Relaxed surfaces of In3AlN4 (Cm)

Miller indices refer to the conventional cell with roughly a = 12.7 Å, b = 3.5 Å, c = 6.0 Å, beta = 117.9°. A slab's termination, or an adsorbate's site, needn't be the most stable one. Unless it was free, the lattice is the bulk crystal's, which may come from another functional.

A (111) slab (8 Al, 24 In and 32 N atoms), relaxed in r2SCAN with the first 24 atoms held:
64
Lattice="6.8655 0 0 -3.3981 12.6025 0 0 0 24.8867" pbc="T T F"
N 0.103 0.956 10.737
N -1.596 7.257 10.737
N 3.264 0.886 10.952
N 1.565 7.187 10.952
N 3.417 4.364 11.242
N -0.064 4.543 11.179
N 1.718 10.665 11.242
N -1.763 10.844 11.179
In 1.669 4.301 12.412
In -0.03 10.603 12.412
In 5.116 4.167 12.474
In 3.417 10.468 12.474
In -0.025 1.317 12.862
Al 3.358 1.313 12.897
In -1.724 7.618 12.862
Al 1.659 7.614 12.897
N 1.809 2.344 13.358
N 0.109 8.646 13.358
N 4.969 2.274 13.573
N 3.27 8.576 13.573
N 1.641 5.932 13.8
N -0.058 12.233 13.8
N 5.122 5.753 13.863
N 3.423 12.054 13.863
In 3.49 7.848 6.892
In -0.043 7.708 6.972
In 1.725 4.924 7.921
In 0.002 11.344 7.906
N 3.578 5.992 8.111
Al 5.154 4.998 8.2
Al 3.446 11.201 8.169
N 1.883 12.087 8.162
N -0.12 5.963 8.415
N 1.712 2.985 8.489
N 0.012 9.266 8.464
N 3.409 9.367 8.504
N -1.841 12.012 8.515
N 5.094 3.285 8.62
In -0.018 2.841 9.641
In 3.393 2.756 9.708
In -1.698 9.192 9.732
In 1.682 9.064 9.779
In 1.724 12.598 10.235
In 3.42 6.26 10.313
Al -1.732 12.566 10.305
Al -0.027 6.245 10.358
In -1.73 11.643 15.008
In 1.668 11.714 14.978
In 3.373 5.758 15.133
Al 5.073 3.138 15.227
In -0.04 5.698 15.223
In 1.724 3.002 15.409
Al 3.365 9.003 15.423
In 0.04 8.951 15.478
N -0.173 3.629 15.822
N 3.544 3.751 15.953
N -1.87 9.822 15.964
N 1.843 9.952 16.032
N 3.365 7.423 16.431
N -0.018 7.229 16.787
N 1.562 0.639 17.604
In -1.859 7.929 17.739
In 1.796 7.859 17.873
N 1.46 0.661 18.693

A (111) slab (8 Al, 24 In and 32 N atoms), relaxed in r2SCAN with the first 24 atoms held:
64
Lattice="6.8655 0 0 -3.3981 12.6025 0 0 0 24.8867" pbc="T T F"
N 0.103 0.956 10.737
N -1.596 7.257 10.737
N 3.264 0.886 10.952
N 1.565 7.187 10.952
N 3.417 4.364 11.242
N -0.064 4.543 11.179
N 1.718 10.665 11.242
N -1.763 10.844 11.179
In 1.669 4.301 12.412
In -0.03 10.603 12.412
In 5.116 4.167 12.474
In 3.417 10.468 12.474
In -0.025 1.317 12.862
Al 3.358 1.313 12.897
In -1.724 7.618 12.862
Al 1.659 7.614 12.897
N 1.809 2.344 13.358
N 0.109 8.646 13.358
N 4.969 2.274 13.573
N 3.27 8.576 13.573
N 1.641 5.932 13.8
N -0.058 12.233 13.8
N 5.122 5.753 13.863
N 3.423 12.054 13.863
In 3.499 7.847 6.883
In -0.037 7.706 6.963
In 1.724 4.929 7.917
In 0.002 11.34 7.904
N 3.579 5.99 8.113
Al 5.154 4.998 8.2
Al 3.446 11.2 8.169
N 1.883 12.087 8.162
N -0.12 5.963 8.418
N 1.713 2.989 8.489
N 0.012 9.265 8.464
N 3.409 9.367 8.505
N -1.841 12.012 8.515
N 5.094 3.284 8.621
In -0.017 2.841 9.639
In 3.393 2.757 9.705
In -1.698 9.19 9.728
In 1.682 9.063 9.775
In 1.724 12.598 10.233
In 3.42 6.261 10.31
Al -1.731 12.566 10.303
Al -0.027 6.245 10.356
In -1.73 11.641 15.007
In 1.668 11.722 14.978
In 3.372 5.75 15.124
Al 5.073 3.137 15.228
In -0.04 5.7 15.225
In 1.724 2.999 15.408
Al 3.363 9.004 15.415
In 0.048 8.956 15.479
N -0.173 3.632 15.825
N 3.544 3.749 15.955
N -1.869 9.817 15.965
N 1.848 9.958 16.032
N 3.359 7.418 16.411
N -0.013 7.24 16.803
N 1.501 0.62 17.606
In -1.873 7.927 17.714
In 1.818 7.851 17.879
N 1.368 0.625 18.692
